Relaxed point defects in K2TaVN4 (Pbca)

Each is one defect in a periodic cell, named by the atoms that it adds and removes. Nearby atoms may have rearranged, and its site needn't be the most stable one. Unless it was free, the lattice is the bulk crystal's, which may come from another functional.

V in place of one K atom (K31N64Ta16V17, charge +4), relaxed in r2SCAN:
128
Lattice="11.5772 0 0 0 11.6415 0 0 0 16.114" pbc="T T T"
N 6.606 8.587 0.538
N 0.828 8.329 0.582
N 7.886 3.073 0.753
Ta 4.731 8.543 0.925
Ta 9.744 2.749 1.023
K 7.188 0.003 1.098
Ta 10.575 8.534 1.057
K 1.566 11.486 1.071
K 1.642 5.83 1.238
K 7.229 5.867 1.18
Ta 3.819 2.803 1.292
N 9.905 0.872 1.375
N 1.736 2.847 1.42
N 4.3 6.766 1.585
N 9.9 6.753 1.668
N 4.425 1.075 1.819
N 4.393 9.84 2.319
N 10.588 9.94 2.445
N 10.708 3.733 2.552
N 4.465 4.024 2.594
V 10.289 0.01 2.869
V 10.3 5.67 3.012
V 4.476 5.755 3.036
V 0.634 2.817 3.108
K 7.692 8.581 3.091
V 4.44 11.446 3.087
K 6.746 2.65 3.212
K 1.921 8.697 3.162
N 0.268 1.075 3.607
N 0.219 6.359 3.684
N 6.029 6.145 3.853
N 8.912 0.092 3.971
N 5.913 0.019 4.081
N 8.971 5.69 4.18
N 3.052 6.036 4.159
N 2.978 11.593 4.161
N 1.181 3.701 4.672
V 1.449 5.731 4.796
K 9.476 2.785 4.913
K 4.924 8.607 4.866
K 10.306 8.603 4.928
V 1.423 -0.001 4.954
K 3.986 2.72 4.978
V 7.304 5.66 5.028
V 7.435 11.458 5.042
N 7.02 4.016 5.648
N 1.06 9.986 5.572
N 7.449 9.804 5.689
N 1.279 6.718 6.277
N 1.569 1.015 6.395
N 7.533 1.003 6.368
N 7.214 6.798 6.397
Ta 1.06 2.853 6.591
K 4.383 11.526 6.797
K 4.332 5.873 6.882
K 10.124 5.854 6.912
Ta 1.657 8.588 6.884
Ta 6.924 2.7 7.086
K 10.189 11.587 7.076
N 10.852 2.888 7.246
Ta 7.565 8.538 7.153
N 3.529 8.71 7.259
N 5.1 2.449 7.571
N 9.396 8.481 7.695
N 2.234 3.541 7.924
N 7.969 3.137 8.644
N 0.809 8.84 8.574
N 6.387 8.888 8.656
Ta 3.873 3.08 8.91
Ta 9.877 3.127 8.938
Ta 4.478 8.873 8.987
K 1.406 0.056 9.191
Ta 10.554 8.809 9.203
K 7.229 5.836 9.341
K 1.427 5.928 9.266
K 7.209 0.038 9.357
N 4.569 4.688 9.681
N 10.368 4.819 9.679
N 4.043 10.54 9.839
N 10.136 10.523 9.948
N 10.329 1.756 10.193
N 4.003 7.482 10.236
N 3.685 1.775 10.327
N 10.342 7.543 10.64
V 4.242 5.873 11.009
V 4.139 0.196 11.09
V 10.182 0.244 11.126
K 6.624 3.089 11.204
V 10.177 5.831 11.154
K 7.77 8.948 11.216
K 1.053 2.941 11.26
K 1.843 8.919 11.313
N 5.769 0.201 11.889
N 8.57 5.516 11.931
N 2.789 5.385 11.989
N 8.677 0.237 12.111
N 5.68 5.936 12.084
N 0.035 0.201 12.229
N 11.456 5.374 12.342
N 2.944 11.493 12.383
K 4.883 8.885 12.821
K 9.55 3.004 12.96
V 7.214 5.961 13.021
K 10.62 8.911 13.019
V 7.145 0.272 13.056
K 3.789 2.913 13.104
V 1.446 5.692 13.155
V 1.444 0.104 13.331
N 1.514 7.391 13.704
N 7.492 7.597 13.696
N 7.033 1.795 14.008
N 7.113 10.561 14.251
N 7.086 4.806 14.414
N 1.154 10.36 14.402
N 1.621 1.545 14.464
N 1.633 4.596 14.632
K 10.093 0.075 14.79
K 10.054 5.837 14.842
K 4.305 5.861 14.763
K 4.415 0.053 14.935
Ta 1.823 8.705 15.072
Ta 7.677 8.92 15.074
Ta 6.686 3.171 15.292
N 3.715 8.885 15.434
Ta 1.059 3.016 15.525
N 10.705 3.06 15.521
N 9.542 9.017 15.633
N 4.775 3.148 15.768

V in place of one K atom (K31N64Ta16V17, charge +3, atomic moments summing to 1 μB), loosely relaxed in r2SCAN:
128
Lattice="11.5772 0 0 0 11.6415 0 0 0 16.114" pbc="T T T"
N 6.612 8.59 0.543
N 0.834 8.323 0.576
N 7.879 3.086 0.752
Ta 4.73 8.547 0.919
Ta 9.749 2.776 1.025
K 7.219 0.004 1.129
Ta 10.578 8.542 1.05
K 1.569 11.482 1.082
K 1.631 5.832 1.246
K 7.225 5.871 1.191
Ta 3.827 2.796 1.274
N 9.922 0.905 1.42
N 1.747 2.831 1.352
N 4.295 6.775 1.578
N 9.897 6.773 1.657
N 4.435 1.07 1.805
N 4.391 9.837 2.319
N 10.601 9.937 2.438
N 10.677 3.793 2.522
N 4.438 4.028 2.583
V 10.31 0.011 2.898
V 10.297 5.677 3.004
V 4.462 5.759 3.036
V 0.649 2.806 3.106
K 7.706 8.572 3.098
V 4.451 11.449 3.082
K 6.729 2.661 3.212
K 1.917 8.686 3.164
N 0.285 1 3.641
N 0.206 6.367 3.695
N 6.017 6.133 3.862
N 8.925 0.075 4.002
N 5.936 0.016 4.065
N 3.043 6.038 4.148
N 8.949 5.715 4.177
N 3.013 11.616 4.168
N 1.127 3.753 4.782
V 1.436 5.718 4.805
K 9.494 2.792 4.887
K 4.925 8.603 4.862
K 10.322 8.603 4.922
V 1.445 0.009 4.956
K 3.954 2.744 4.976
V 7.307 5.66 5.029
V 7.441 11.452 5.048
N 1.085 9.983 5.571
N 7.036 4.01 5.653
N 7.445 9.792 5.69
N 1.282 6.731 6.286
N 1.578 1.025 6.403
N 7.527 0.997 6.381
N 7.209 6.796 6.409
Ta 1.042 2.855 6.631
K 4.388 11.528 6.778
K 10.131 5.845 6.89
K 4.328 5.867 6.871
Ta 1.67 8.593 6.889
Ta 6.913 2.697 7.084
K 10.192 11.585 7.064
Ta 7.573 8.533 7.154
N 10.817 2.86 7.263
N 3.548 8.703 7.264
N 5.079 2.46 7.555
N 9.409 8.478 7.683
N 2.217 3.553 7.968
N 0.812 8.855 8.579
N 7.942 3.129 8.656
N 6.402 8.884 8.664
Ta 3.865 3.08 8.907
Ta 9.855 3.12 8.946
Ta 4.493 8.87 8.99
K 1.406 0.065 9.175
Ta 10.554 8.809 9.196
K 7.223 5.833 9.334
K 1.425 5.942 9.263
K 7.202 0.034 9.358
N 4.576 4.679 9.687
N 10.365 4.817 9.674
N 4.049 10.539 9.835
N 10.125 10.517 9.946
N 10.309 1.752 10.206
N 4.012 7.476 10.236
N 3.683 1.77 10.32
N 10.345 7.543 10.633
V 4.241 5.866 11.009
V 4.137 0.195 11.086
V 10.172 0.235 11.127
V 10.177 5.829 11.147
K 1.043 2.944 11.236
K 6.616 3.088 11.207
K 7.781 8.933 11.214
K 1.856 8.918 11.303
N 5.765 0.203 11.892
N 8.568 5.515 11.923
N 2.787 5.381 11.986
N 8.668 0.222 12.113
N 5.676 5.931 12.09
N 0.024 0.188 12.226
N 11.453 5.374 12.339
N 2.94 11.477 12.371
K 4.893 8.884 12.819
K 9.543 3.002 12.96
V 7.215 5.96 13.019
K 10.629 8.908 13.021
V 7.141 0.265 13.059
K 3.786 2.914 13.096
V 1.445 5.695 13.154
V 1.439 0.093 13.321
N 1.518 7.398 13.696
N 7.495 7.596 13.695
N 7.04 1.789 14.007
N 7.103 10.554 14.255
N 1.623 1.541 14.425
N 7.097 4.808 14.411
N 1.147 10.362 14.41
N 1.642 4.609 14.625
K 10.093 0.09 14.814
K 4.311 5.859 14.773
K 4.416 0.052 14.933
K 10.062 5.831 14.854
Ta 1.825 8.706 15.07
Ta 7.676 8.917 15.075
Ta 6.692 3.17 15.285
N 3.719 8.889 15.424
Ta 1.054 3.008 15.497
N 10.708 3.051 15.505
N 9.539 9.031 15.628
N 4.78 3.148 15.749
